Relaxed structures: P21/c Ca3WO6(010) on Ia-3 Gd2O3(110)

2 cells of Ca3WO6(010) on 1 of Gd2O3(110), with [201] along [1-1-1]; the film is strained by −2.9% and −4.9% in the plane and +2.8% along its normal. The learned potential PET-MAD placed the film on the substrate, for up to three pairs of terminations. DFT then relaxed up to 6 Å on each side of the interface, with the rest of the substrate held and the rest of the film rigid, and the same atoms of each slab alone.

The interface (42 Ca, 40 Gd, 144 O and 14 W atoms), relaxed in r2SCAN+rVV10:
240
Lattice="9.281 0 0 -3.0936 8.7502 0 0 0 53.76" pbc="T T F"
O 0.876 4.303 7.447
O 3.855 2.333 7.513
Gd 4.344 0.209 7.646
O 6.716 5.975 7.678
O 2.48 7.079 7.726
Gd 1.564 2.264 7.821
Gd 4.66 6.597 7.836
O 2.286 0.023 8.048
O -0.645 2.017 8.018
Gd -1.237 4.229 7.983
Gd 1.751 5.41 9.14
O 5.322 0.85 9.429
O 4.087 5.288 9.418
Gd -1.749 7.345 9.431
O 5.312 7.934 9.354
Gd 4.469 3.035 9.522
O 2.132 3.162 9.721
O 6.683 3.417 9.652
O -0.466 5.474 9.666
Gd 7.563 1.28 9.753
O 2.097 6.539 11.145
O -0.739 8.64 11.065
Gd 4.433 6.73 11.191
O -0.471 2.337 11.323
Gd 4.632 0 11.416
Gd -1.538 4.38 11.404
O 6.663 6.421 11.464
Gd 1.75 2.035 11.63
O 4.095 2.215 11.639
O 6.93 0.077 11.722
Gd -1.353 7.519 13.004
O 6.676 3.268 13.076
O 4.104 5.64 13.088
Gd 7.928 1.368 13.242
O -0.489 5.319 13.17
Gd 1.741 5.743 13.242
O 2.084 3.5 13.313
O 0.856 0.821 13.408
O 0.856 7.937 13.395
Gd 4.447 3.418 13.479
O 3.95 8.743 14.817
Gd 7.54 4.512 14.899
O -2.355 6.801 14.911
O 3.833 1.873 15.042
Gd 1.547 2.188 15.136
Gd 4.641 6.563 15.136
O -0.739 2.502 15.231
O 2.355 6.324 15.361
Gd 1.741 8.613 15.374
O 5.331 4.383 15.455
Gd 7.928 0.957 16.793
O 2.238 3.554 16.864
O -0.856 5.189 16.877
O 1.01 0.875 16.959
Gd 4.447 3.007 17.031
Gd -1.741 7.382 17.031
O 0.489 7.807 17.102
O 5.699 1.107 17.197
O 5.177 7.485 17.184
Gd 1.353 5.606 17.268
O 5.448 4.3 18.606
O 8.271 2.14 18.7
Gd 1.353 2.325 18.688
O 2.605 6.7 18.831
Gd 4.641 0 18.925
Gd -1.547 4.375 18.925
O 3.582 2.05 19.02
O 0.739 4.45 19.244
Gd 4.835 6.426 19.163
O -2.083 6.61 19.15
Gd 4.848 3.155 20.565
O 0.469 7.59 20.616
O 5.711 0.949 20.696
O 0.991 1.27 20.682
Gd 7.926 1.378 20.81
Gd 1.768 5.717 20.826
O 5.169 7.876 20.928
O 7.066 3.575 20.982
O 3.997 5.222 21.037
Gd -1.778 7.795 21.04
O 3.712 2.357 22.319
Gd 4.443 0.099 22.372
O 0.886 4.356 22.439
O 6.892 6.286 22.661
Gd 1.503 2.196 22.762
Gd 4.623 6.536 22.84
O 2.358 6.847 22.804
O 2.259 0.034 23.015
O 8.521 1.912 22.959
Gd -1.366 4.27 23.017
O 5.389 0.796 24.209
Gd 4.381 2.832 24.417
Gd 1.728 5.321 24.375
O 6.591 3.385 24.544
O 4.147 5.098 24.478
Gd -1.591 7.439 24.518
Gd 7.404 1.194 24.704
O -0.478 5.565 24.719
O 2.092 3.12 24.882
O 5.503 7.917 24.939
Ca 5.816 4.854 26.165
O 1.813 6.098 26.644
O -1.143 7.849 26.641
O 4.595 2.863 26.651
O 7.968 1.609 26.856
Ca 2.789 3.926 27.207
O 2.172 8.712 27.152
Ca 6.06 8.328 27.325
O 7.707 4.124 27.398
Ca 3.121 0.738 27.516
O 4.182 5.852 27.605
O 1.041 1.624 27.83
Ca -0.408 6.097 27.809
W 2.825 7.157 27.827
W -0.375 2.838 27.961
Ca 5.982 1.999 28.064
O 0.858 4.142 28.411
O 4.19 8.143 28.714
O 6.707 6.783 28.973
O 3.29 2.538 29.155
O 1.95 6.742 29.342
O 8.272 2.368 29.571
O 5.688 3.804 29.636
O -0.491 8.341 29.634
Ca 4.772 6.001 30.006
O 5.399 1.222 30.178
Ca 1.495 1.624 30.32
O -0.615 5.646 30.251
W 4.431 2.827 30.648
Ca 1.386 4.916 30.632
W -1.689 7.165 30.58
Ca 7.434 0.519 30.713
O 3.484 4.43 31.019
O -2.835 8.652 30.956
Ca 7.435 3.921 31.118
Ca 1.245 8.2 31.116
O 6.397 6.058 31.61
O 3.255 1.759 31.739
O 0.809 3.175 31.993
O 3.899 7.503 32.003
O 5.425 3.175 32.278
O -0.762 7.551 32.278
O 7.9 1.725 32.603
O 1.713 6.1 32.603
Ca 2.849 3.809 33.212
Ca 5.943 8.184 33.212
O -1.211 4.323 33.279
O 1.883 8.698 33.279
Ca 2.927 0.59 33.629
W -0.166 2.778 33.628
Ca 6.02 4.965 33.629
W 2.928 7.153 33.628
O 0.878 1.232 33.976
Ca 6.1 1.747 34.042
O 3.971 5.607 33.976
Ca -0.087 6.122 34.042
O 1.048 3.834 34.651
O 4.141 8.209 34.651
O 3.516 2.382 34.982
O 6.61 6.757 34.982
O 8.165 2.379 35.266
O 1.977 6.754 35.266
O 5.69 3.829 35.592
O -0.498 8.204 35.592
Ca 1.457 1.748 36.201
Ca 4.55 6.123 36.201
O 5.516 1.231 36.264
O -0.671 5.606 36.264
Ca 7.568 0.59 36.615
W 4.474 2.778 36.616
Ca 1.38 4.965 36.615
W -1.714 7.153 36.616
Ca 7.489 3.81 37.032
O 3.431 4.324 36.966
Ca 1.301 8.185 37.032
O -2.756 8.699 36.966
O 3.26 1.722 37.639
O 6.354 6.097 37.639
O 0.789 3.175 37.968
O 3.882 7.55 37.968
O 5.425 3.175 38.254
O -0.762 7.551 38.254
O 7.9 1.725 38.579
O 1.713 6.1 38.579
Ca 2.849 3.809 39.188
Ca 5.943 8.184 39.188
O -1.211 4.323 39.255
O 1.883 8.698 39.255
Ca 2.927 0.59 39.605
W -0.166 2.778 39.604
Ca 6.02 4.965 39.605
W 2.928 7.153 39.604
O 0.878 1.232 39.952
Ca 6.1 1.747 40.018
O 3.971 5.607 39.952
Ca -0.087 6.122 40.018
O 1.048 3.834 40.627
O 4.141 8.209 40.627
O 3.516 2.382 40.958
O 6.61 6.757 40.958
O 8.165 2.379 41.241
O 1.977 6.754 41.241
O 5.683 3.806 41.517
O -0.504 8.181 41.517
Ca 1.491 1.723 42.166
Ca 4.585 6.098 42.166
O 5.533 1.216 42.256
O -0.654 5.59 42.256
Ca 7.615 0.602 42.552
W 4.492 2.762 42.62
Ca 1.428 4.977 42.552
W -1.696 7.137 42.62
Ca 7.45 3.803 42.915
Ca 1.263 8.178 42.915
O 3.449 4.308 42.979
O -2.739 8.683 42.979
O 3.308 1.678 43.671
O 6.402 6.053 43.671
O 0.667 3.265 43.858
O 3.761 7.641 43.858
O 5.527 3.248 44.136
O -0.66 7.623 44.136
O 7.956 1.816 44.433
O 1.769 6.191 44.433
Ca 2.993 3.798 45.25
Ca 6.086 8.173 45.25
W -0.079 2.786 45.511
W 3.015 7.162 45.511
Ca 2.946 0.655 45.921
Ca 6.113 1.798 45.924
Ca 6.04 5.031 45.921
Ca -0.074 6.173 45.924
O 0.774 1.349 46.17
O 3.867 5.724 46.17
O 7.682 3.494 46.316
O 0.924 4.117 46.282
O 1.495 7.869 46.316
O 4.018 8.492 46.282
O 4.095 2.362 46.448
O -2.092 6.737 46.448

The strained slab of P21/c Ca3WO6(010) alone (42 Ca, 84 O and 14 W atoms), relaxed in r2SCAN+rVV10:
140
Lattice="9.281 0 0 -3.0936 8.7502 0 0 0 33.6" pbc="T T F"
O 4.37 6.888 6.902
O 4.833 3.665 6.966
Ca 6.145 5.363 6.997
O 1.942 5.896 7.145
O -1.475 7.345 7.056
O 7.805 1.522 7.338
O 1.114 1.804 7.446
O -1.181 4.201 7.354
O 1.956 8.73 7.384
Ca 2.771 3.765 7.531
Ca 2.816 0.323 7.644
Ca 5.934 8.327 7.729
W 2.877 7.275 7.914
W -0.361 2.765 8.088
Ca 5.716 2.11 8.152
Ca -0.125 6.023 8.284
O 0.943 3.876 8.951
O 4.122 7.98 9.156
O 3.438 2.324 9.269
O 6.48 6.658 9.365
O 2.059 6.663 9.554
O 8.361 2.307 9.777
O -0.585 8.238 9.79
O 5.666 3.831 9.905
O 5.46 1.207 10.447
Ca 1.504 1.739 10.543
O -0.691 5.625 10.531
Ca 4.563 6.056 10.537
Ca 7.467 0.549 10.949
W 4.464 2.754 10.878
Ca 1.333 4.958 10.926
W -1.784 7.142 10.86
O 3.37 4.271 11.206
O -2.793 8.713 11.21
Ca 1.225 8.179 11.292
Ca 7.447 3.85 11.35
O 3.259 1.681 11.939
O 6.33 6.096 11.966
O 0.797 3.156 12.268
O 3.893 7.508 12.274
O 5.402 3.154 12.532
O -0.785 7.529 12.532
O 7.877 1.703 12.857
O 1.69 6.079 12.857
Ca 2.827 3.788 13.466
O -1.233 4.301 13.533
Ca 5.92 8.163 13.466
O 1.86 8.677 13.533
Ca 2.904 0.569 13.883
W -0.188 2.757 13.882
Ca 5.998 4.944 13.883
W 2.905 7.132 13.882
O 0.855 1.21 14.229
O 3.949 5.585 14.229
Ca 6.078 1.726 14.296
Ca -0.109 6.101 14.296
O 1.025 3.813 14.905
O 4.119 8.188 14.905
O 3.494 2.361 15.236
O 6.587 6.736 15.236
O 8.142 2.358 15.519
O 1.955 6.733 15.519
O 5.667 3.808 15.845
O -0.52 8.183 15.845
O 5.494 1.209 16.518
Ca 1.434 1.726 16.455
O -0.693 5.584 16.518
Ca 4.528 6.101 16.455
Ca 7.545 0.569 16.869
W 4.451 2.757 16.869
Ca 1.358 4.944 16.869
W -1.736 7.132 16.869
O 3.408 4.303 17.22
O -2.779 8.678 17.22
Ca 7.466 3.788 17.286
Ca 1.279 8.163 17.286
O 3.238 1.7 17.893
O 6.331 6.075 17.893
O 0.766 3.154 18.222
O 3.86 7.529 18.222
O 5.402 3.154 18.508
O -0.785 7.529 18.508
O 7.877 1.703 18.833
O 1.69 6.079 18.833
Ca 2.827 3.788 19.442
Ca 5.92 8.163 19.442
O -1.233 4.301 19.509
O 1.86 8.677 19.509
Ca 2.904 0.569 19.858
W -0.188 2.757 19.858
Ca 5.998 4.944 19.858
W 2.905 7.132 19.858
O 0.855 1.21 20.205
O 3.949 5.585 20.205
Ca 6.078 1.726 20.272
Ca -0.109 6.101 20.272
O 1.025 3.813 20.88
O 4.119 8.188 20.88
O 3.494 2.361 21.212
O 6.587 6.736 21.212
O 8.142 2.358 21.495
O 1.955 6.733 21.495
O 5.66 3.784 21.77
O -0.527 8.159 21.77
Ca 1.469 1.702 22.42
Ca 4.563 6.077 22.42
O 5.511 1.194 22.51
O -0.677 5.569 22.51
Ca 7.593 0.581 22.806
Ca 1.406 4.956 22.806
W 4.469 2.741 22.874
W -1.718 7.116 22.874
Ca 7.428 3.782 23.169
O 3.426 4.287 23.233
Ca 1.24 8.157 23.169
O -2.761 8.662 23.233
O 3.286 1.656 23.924
O 6.379 6.032 23.924
O 0.645 3.244 24.111
O 3.739 7.619 24.111
O 5.504 3.227 24.39
O -0.683 7.602 24.39
O 7.934 1.795 24.687
O 1.746 6.17 24.687
Ca 2.97 3.777 25.503
Ca 6.064 8.152 25.503
W -0.101 2.765 25.765
W 2.992 7.14 25.765
Ca 2.924 0.634 26.175
Ca 6.091 1.777 26.178
Ca 6.017 5.009 26.175
Ca -0.096 6.152 26.178
O 0.751 1.328 26.424
O 3.845 5.703 26.424
O 0.902 4.096 26.536
O 3.995 8.471 26.536
O 7.66 3.473 26.57
O 1.472 7.848 26.57
O 4.073 2.341 26.702
O -2.114 6.716 26.702

The interface (42 Ca, 40 Gd, 144 O and 14 W atoms), relaxed in r2SCAN+rVV10:
240
Lattice="9.281 0 0 -3.0936 8.7502 0 0 0 51.84" pbc="T T F"
O 5.227 0.868 6.54
Gd 1.771 5.185 6.612
O 5.501 8.121 6.579
O 3.972 5.198 6.658
Gd 4.447 2.975 6.806
O -0.416 5.6 6.77
Gd -1.784 7.336 6.81
O 2.098 3.131 6.884
O 6.569 3.303 6.946
Gd 7.387 1.198 6.962
O -0.764 8.646 8.138
Gd 4.451 6.703 8.159
O 2.084 6.516 8.28
O -0.491 2.303 8.431
Gd -1.507 4.33 8.396
Gd 1.518 8.736 8.46
O 6.686 6.398 8.567
Gd 1.705 2.024 8.74
O 6.862 0.111 8.805
O 4.056 2.179 8.807
O 6.68 3.291 10.203
O 4.108 5.671 10.18
Gd -1.333 7.495 10.162
O -0.475 5.331 10.292
Gd 7.919 1.392 10.368
O 2.074 3.516 10.44
Gd 1.743 5.739 10.377
O 0.865 0.794 10.54
O 0.834 7.917 10.525
Gd 4.456 3.443 10.599
O 3.95 8.743 11.889
Gd 7.54 4.512 11.97
O -2.355 6.801 11.983
O 3.833 1.873 12.114
Gd 1.547 2.188 12.208
Gd 4.641 6.563 12.208
O -0.739 2.502 12.303
O 2.355 6.324 12.433
Gd 1.741 8.613 12.446
O 5.331 4.383 12.527
Gd 7.928 0.957 13.865
O 2.238 3.554 13.937
O -0.856 5.189 13.949
O 1.01 0.875 14.031
Gd 4.447 3.007 14.103
Gd -1.741 7.382 14.103
O 0.489 7.807 14.174
O 5.699 1.107 14.269
Gd 1.353 5.606 14.34
O 5.177 7.485 14.256
O 5.448 4.3 15.678
O 8.271 2.14 15.772
Gd 1.353 2.325 15.759
O 2.605 6.7 15.903
Gd 4.641 0 15.997
Gd -1.547 4.375 15.997
O 3.582 2.05 16.091
Gd 4.835 6.426 16.235
O -2.083 6.61 16.222
O 0.739 4.45 16.316
O 1.01 1.265 17.738
Gd 4.835 3.144 17.654
O 0.489 7.643 17.725
O 5.699 0.943 17.82
Gd 7.928 1.368 17.892
Gd 1.741 5.743 17.892
O 7.043 3.562 18.045
O 5.177 7.875 17.963
O 3.95 5.196 18.058
Gd -1.741 7.794 18.129
O 0.852 4.349 19.439
Gd 4.435 0.148 19.555
O 3.848 2.445 19.593
O 6.922 6.25 19.695
Gd 1.552 2.178 19.781
Gd 4.656 6.545 19.788
O 2.38 6.898 19.848
O 8.54 1.95 19.999
Gd -1.341 4.238 19.976
O -0.885 8.746 20.12
Gd 1.814 5.343 21.398
O 5.293 0.85 21.533
O 4.134 5.237 21.603
O 5.293 7.887 21.578
O -0.432 5.59 21.74
Gd -1.788 7.403 21.744
Gd 4.447 2.99 21.773
O 2.145 3.109 21.833
O 6.689 3.441 21.789
Gd 7.537 1.196 21.936
O 2.288 0.011 23.189
O 2.099 6.514 23.213
O -0.426 2.356 23.298
Gd -1.354 4.413 23.331
Gd 4.355 6.746 23.373
Gd 1.484 8.595 23.501
Gd 1.714 1.997 23.69
O 6.551 6.17 23.791
O 6.835 0.165 23.878
O 4.1 2.163 24.079
Ca 6.455 2.115 25.23
O 7.744 4.006 25.489
O 4.041 6.023 25.664
O 1.605 8.335 25.732
O 1.212 1.674 25.939
O 1.724 4.669 26.082
Ca 6.418 5.651 26.072
Ca 3.526 1.292 26.438
O 8.035 1.046 26.505
O 5.043 3.775 26.511
Ca 0.511 6.633 26.537
W 3.415 4.646 26.797
Ca 3.468 8.032 26.915
O -1.079 8.188 26.86
W 0.386 0.345 27.002
Ca -0.08 3.391 26.953
O 5.77 7.46 27.388
O 3.011 3.091 27.803
O 5.179 1.171 28.028
O -1.163 5.633 28.029
O 3.549 5.656 28.297
O 1.307 7.398 28.624
O 0.586 1.009 28.651
O 7.572 3.029 28.664
Ca 5.207 3.237 29.039
O 0.667 4.14 29.167
Ca -1.011 7.703 29.286
O 3.781 8.412 29.275
W 5.078 0.168 29.611
W -1.14 4.551 29.616
Ca 5.113 6.759 29.626
Ca 1.998 2.488 29.72
O 3.282 0.699 29.956
O 6.324 4.991 29.961
Ca 8.098 1.378 30.128
Ca 1.97 5.767 30.099
O 5.693 1.656 30.648
O -0.519 6.023 30.697
O 3.529 3.513 30.998
O -2.694 7.855 31.002
O -1.164 3.514 31.275
O 1.93 7.89 31.275
O 1.029 1.665 31.601
O 4.123 6.04 31.601
Ca 3.567 1.357 32.209
Ca 6.661 5.732 32.209
O 7.917 0.638 32.276
O 1.73 5.013 32.276
W 0.441 0.168 32.626
Ca 6.628 2.356 32.626
W 3.534 4.543 32.626
Ca 0.441 6.731 32.626
Ca 0.408 3.354 33.04
O 5.34 4.074 32.973
Ca 3.502 7.729 33.04
O -0.847 8.449 32.973
O 2.943 3.047 33.648
O 6.037 7.422 33.648
O 5.135 1.203 33.98
O -1.052 5.579 33.98
O 0.5 1.197 34.263
O 3.594 5.572 34.263
O 7.589 3.047 34.589
O 1.402 7.422 34.589
Ca 5.047 3.357 35.199
Ca -1.14 7.732 35.199
O 0.7 4.076 35.262
O 3.794 8.451 35.262
W 5.081 0.169 35.613
Ca 1.988 2.356 35.613
W -1.106 4.544 35.613
Ca 5.082 6.731 35.613
O 3.276 0.637 35.964
Ca 8.207 1.357 36.03
O 6.37 5.012 35.964
Ca 2.02 5.733 36.03
O 5.672 1.665 36.637
O -0.515 6.04 36.637
O 3.478 3.511 36.966
O -2.709 7.886 36.966
O -1.164 3.514 37.251
O 1.93 7.89 37.251
O 1.029 1.665 37.577
O 4.123 6.04 37.577
Ca 3.567 1.357 38.185
Ca 6.661 5.732 38.185
O 7.917 0.638 38.252
O 1.73 5.013 38.252
W 0.441 0.168 38.602
Ca 6.628 2.356 38.602
W 3.534 4.543 38.602
Ca 0.441 6.731 38.602
O 5.34 4.074 38.949
O -0.847 8.449 38.949
Ca 0.408 3.354 39.016
Ca 3.502 7.729 39.016
O 2.943 3.047 39.624
O 6.037 7.422 39.624
O 5.135 1.203 39.956
O -1.052 5.579 39.956
O 0.5 1.197 40.239
O 3.594 5.572 40.239
O 7.609 3.061 40.514
O 1.422 7.436 40.514
Ca 5.082 3.332 41.164
Ca -1.106 7.707 41.164
O 0.72 4.066 41.253
O 3.814 8.441 41.253
Ca 1.993 2.307 41.55
Ca 5.086 6.682 41.55
W 5.102 0.157 41.618
W -1.085 4.532 41.618
Ca 8.2 1.396 41.913
Ca 2.013 5.771 41.913
O 3.297 0.625 41.976
O 6.391 5 41.976
O 5.73 1.634 42.668
O -0.457 6.009 42.668
O 3.353 3.595 42.855
O 6.446 7.97 42.855
O -1.198 3.394 43.134
O 1.895 7.769 43.134
O 0.962 1.581 43.431
O 4.055 5.956 43.431
Ca 3.626 1.225 44.247
Ca 6.72 5.6 44.247
W 0.462 0.083 44.509
W 3.556 4.458 44.509
Ca 6.573 2.316 44.919
Ca 0.364 3.324 44.922
Ca 0.386 6.691 44.919
Ca 3.458 7.699 44.922
O 5.195 4.134 45.168
O -0.992 8.509 45.168
O 8.569 1.28 45.314
O 2.635 3.069 45.279
O 2.382 5.655 45.314
O 5.729 7.444 45.279
O 5.347 0.664 45.446
O -0.84 5.039 45.446

The interface (42 Ca, 40 Gd, 144 O and 14 W atoms), relaxed in r2SCAN+rVV10:
240
Lattice="9.281 0 0 -3.0936 8.7502 0 0 0 53.76" pbc="T T F"
O 3.855 2.333 7.318
O 0.876 4.303 7.252
Gd 4.344 0.209 7.451
O 6.716 5.975 7.483
O 2.48 7.079 7.531
Gd 1.564 2.264 7.626
Gd 4.66 6.597 7.641
O -0.645 2.017 7.823
Gd -1.237 4.229 7.788
O 2.286 0.023 7.853
Gd 1.751 5.41 8.945
O 5.322 0.85 9.234
O 4.087 5.288 9.222
Gd -1.749 7.345 9.236
O 5.312 7.934 9.159
Gd 4.469 3.035 9.327
O 2.132 3.162 9.526
O 6.683 3.417 9.457
O -0.466 5.474 9.47
Gd 7.563 1.28 9.558
O 2.097 6.539 10.95
O -0.739 8.64 10.87
Gd 4.433 6.73 10.995
O -0.471 2.337 11.128
Gd 4.632 0 11.221
Gd -1.538 4.38 11.209
O 6.663 6.421 11.269
Gd 1.75 2.035 11.435
O 4.095 2.215 11.444
O 6.93 0.077 11.527
Gd -1.353 7.519 12.809
O 6.676 3.268 12.88
O 4.104 5.64 12.893
Gd 7.928 1.368 13.047
O -0.489 5.319 12.975
Gd 1.741 5.743 13.047
O 2.084 3.5 13.118
O 0.856 0.821 13.213
O 0.856 7.937 13.2
Gd 4.447 3.418 13.284
O 3.95 8.743 14.622
Gd 7.54 4.512 14.704
O -2.355 6.801 14.716
O 3.833 1.873 14.847
Gd 1.547 2.188 14.941
Gd 4.641 6.563 14.941
O -0.739 2.502 15.035
O 2.355 6.324 15.166
Gd 1.741 8.613 15.179
O 5.331 4.383 15.26
Gd 7.928 0.957 16.598
O 2.238 3.554 16.669
O -0.856 5.189 16.682
O 1.01 0.875 16.764
Gd 4.447 3.007 16.835
Gd -1.741 7.382 16.835
O 0.489 7.807 16.907
O 5.699 1.107 17.002
O 5.177 7.485 16.989
Gd 1.353 5.606 17.073
O 5.448 4.3 18.411
O 8.271 2.14 18.505
Gd 1.353 2.325 18.492
O 2.605 6.7 18.636
Gd 4.641 0 18.73
Gd -1.547 4.375 18.73
O 3.582 2.05 18.824
O 0.739 4.45 19.049
Gd 4.835 6.426 18.968
O -2.083 6.61 18.955
Gd 4.839 3.141 20.434
O 1.018 1.279 20.495
O 0.458 7.702 20.469
O 5.697 0.938 20.553
Gd 1.711 5.742 20.592
O 5.203 7.894 20.604
Gd 7.94 1.396 20.652
O 3.868 5.148 20.69
O 7.037 3.601 20.856
Gd -1.79 7.798 20.881
Gd 4.366 0.098 22.188
O 0.786 4.456 22.209
Gd 4.649 6.505 22.426
O 3.95 2.318 22.453
O 6.978 6.263 22.516
O 2.389 6.998 22.536
Gd 1.536 2.212 22.592
O 8.544 2.015 22.761
O 2.212 0.003 22.903
Gd -1.385 4.241 22.945
O 5.231 8.047 23.798
O 4.068 5.04 23.875
Gd 1.827 5.428 24.049
O 1.954 3.279 24.435
Gd -1.933 7.511 24.423
Gd 7.669 1.126 24.636
Gd 4.391 3.104 24.597
O 6.774 3.206 24.635
O -0.347 5.751 24.924
O 0.509 0.994 25.474
O 5.454 0.879 25.783
O 2.612 5.864 26.187
Ca 0.869 3.075 26.365
O 5.833 7.351 26.367
O 3.165 2.923 26.632
O 5.114 4.386 26.754
O -0.978 8.125 26.757
Ca 3.481 7.826 26.926
Ca 6.397 2.596 27.135
Ca 0.447 6.375 27.071
W 0.416 0.11 27.224
O 7.94 0.936 27.245
Ca 3.633 0.935 27.493
W 3.367 4.615 27.5
Ca 6.46 5.798 27.805
O 1.471 4.575 27.935
O 1.137 1.582 28.119
O 4.023 6.163 28.373
O 7.939 3.585 28.564
O 1.754 7.859 28.571
O 6.332 8.017 28.921
O 5.562 1.677 29.098
O 3.484 3.822 29.192
O -0.684 6.101 29.151
Ca 8.074 1.413 29.7
O 3.173 0.718 29.828
O 6.239 5.085 29.941
Ca 1.856 5.783 29.904
Ca 1.89 2.477 30.093
W 4.953 0.221 30.206
W -1.22 4.583 30.197
Ca 4.935 6.76 30.324
O 3.669 8.525 30.518
O 0.549 4.12 30.615
Ca -1.264 7.808 30.631
Ca 5.03 3.355 30.688
O 7.447 3.06 31.192
O 1.252 7.504 31.238
O 0.385 1.26 31.543
O 3.423 5.712 31.629
O 5.02 1.259 31.847
O -1.167 5.634 31.847
O 2.827 3.109 32.172
O 5.921 7.484 32.172
Ca 0.289 3.417 32.781
O 5.22 4.136 32.848
Ca 3.382 7.792 32.781
O -0.967 8.511 32.848
W 0.322 0.231 33.197
Ca 6.509 2.417 33.198
W 3.415 4.606 33.197
Ca 0.322 6.792 33.198
O 7.797 0.699 33.544
O 1.61 5.074 33.544
Ca 3.448 1.42 33.611
Ca 6.542 5.795 33.611
O 0.913 1.727 34.22
O 4.006 6.102 34.22
O 8.002 3.57 34.551
O 1.814 7.945 34.551
O 3.356 3.577 34.834
O 6.45 7.952 34.834
O 5.548 1.727 35.161
O -0.639 6.102 35.161
O 3.156 0.697 35.833
Ca 8.09 1.417 35.77
O 6.25 5.072 35.833
Ca 1.903 5.792 35.77
W 4.962 0.23 36.184
Ca 1.868 2.418 36.184
W -1.225 4.605 36.184
Ca 4.962 6.793 36.184
O 0.58 4.137 36.535
O 3.674 8.512 36.535
Ca 4.93 3.416 36.601
Ca -1.257 7.791 36.601
O 7.465 3.109 37.208
O 1.277 7.484 37.208
O 0.378 1.263 37.537
O 3.471 5.638 37.537
O 5.02 1.259 37.822
O -1.167 5.634 37.822
O 2.827 3.109 38.148
O 5.921 7.484 38.148
Ca 0.289 3.417 38.757
O 5.22 4.136 38.824
Ca 3.382 7.792 38.757
O -0.967 8.511 38.824
W 0.322 0.231 39.173
Ca 6.509 2.417 39.173
W 3.415 4.606 39.173
Ca 0.322 6.792 39.173
O 7.797 0.699 39.52
O 1.61 5.074 39.52
Ca 3.448 1.42 39.587
Ca 6.542 5.795 39.587
O 0.913 1.727 40.196
O 4.006 6.102 40.196
O 8.002 3.57 40.527
O 1.814 7.945 40.527
O 3.356 3.577 40.81
O 6.45 7.952 40.81
O 5.505 1.764 41.187
O -0.683 6.139 41.187
O 3.158 0.66 41.819
Ca 8.186 1.396 41.763
O 6.252 5.035 41.819
Ca 1.998 5.771 41.763
W 4.965 0.233 42.141
Ca 1.885 2.407 42.118
W -1.222 4.608 42.141
Ca 4.979 6.782 42.118
O 0.603 4.169 42.437
O 3.697 8.544 42.437
Ca 4.805 3.516 42.66
Ca -1.383 7.891 42.66
O 7.565 3.064 43.203
O 1.378 7.439 43.203
O 0.49 1.217 43.486
O 3.583 5.592 43.486
O 4.997 1.164 43.881
O -1.19 5.539 43.881
O 2.8 3.177 44.052
O 5.894 7.552 44.052
Ca 0.474 3.328 44.55
Ca 3.567 7.703 44.55
O 5.284 4.048 44.849
O -0.903 8.423 44.849
Ca 6.524 2.292 44.978
Ca 0.336 6.667 44.978
W 0.31 0.208 45.349
W 3.403 4.583 45.349
Ca 3.193 1.513 45.419
Ca 6.287 5.889 45.419
O 7.776 0.641 45.606
O 1.589 5.016 45.606
O 0.963 1.752 46.078
O 4.057 6.127 46.078
O 3.585 3.358 46.639
O -2.602 7.734 46.639
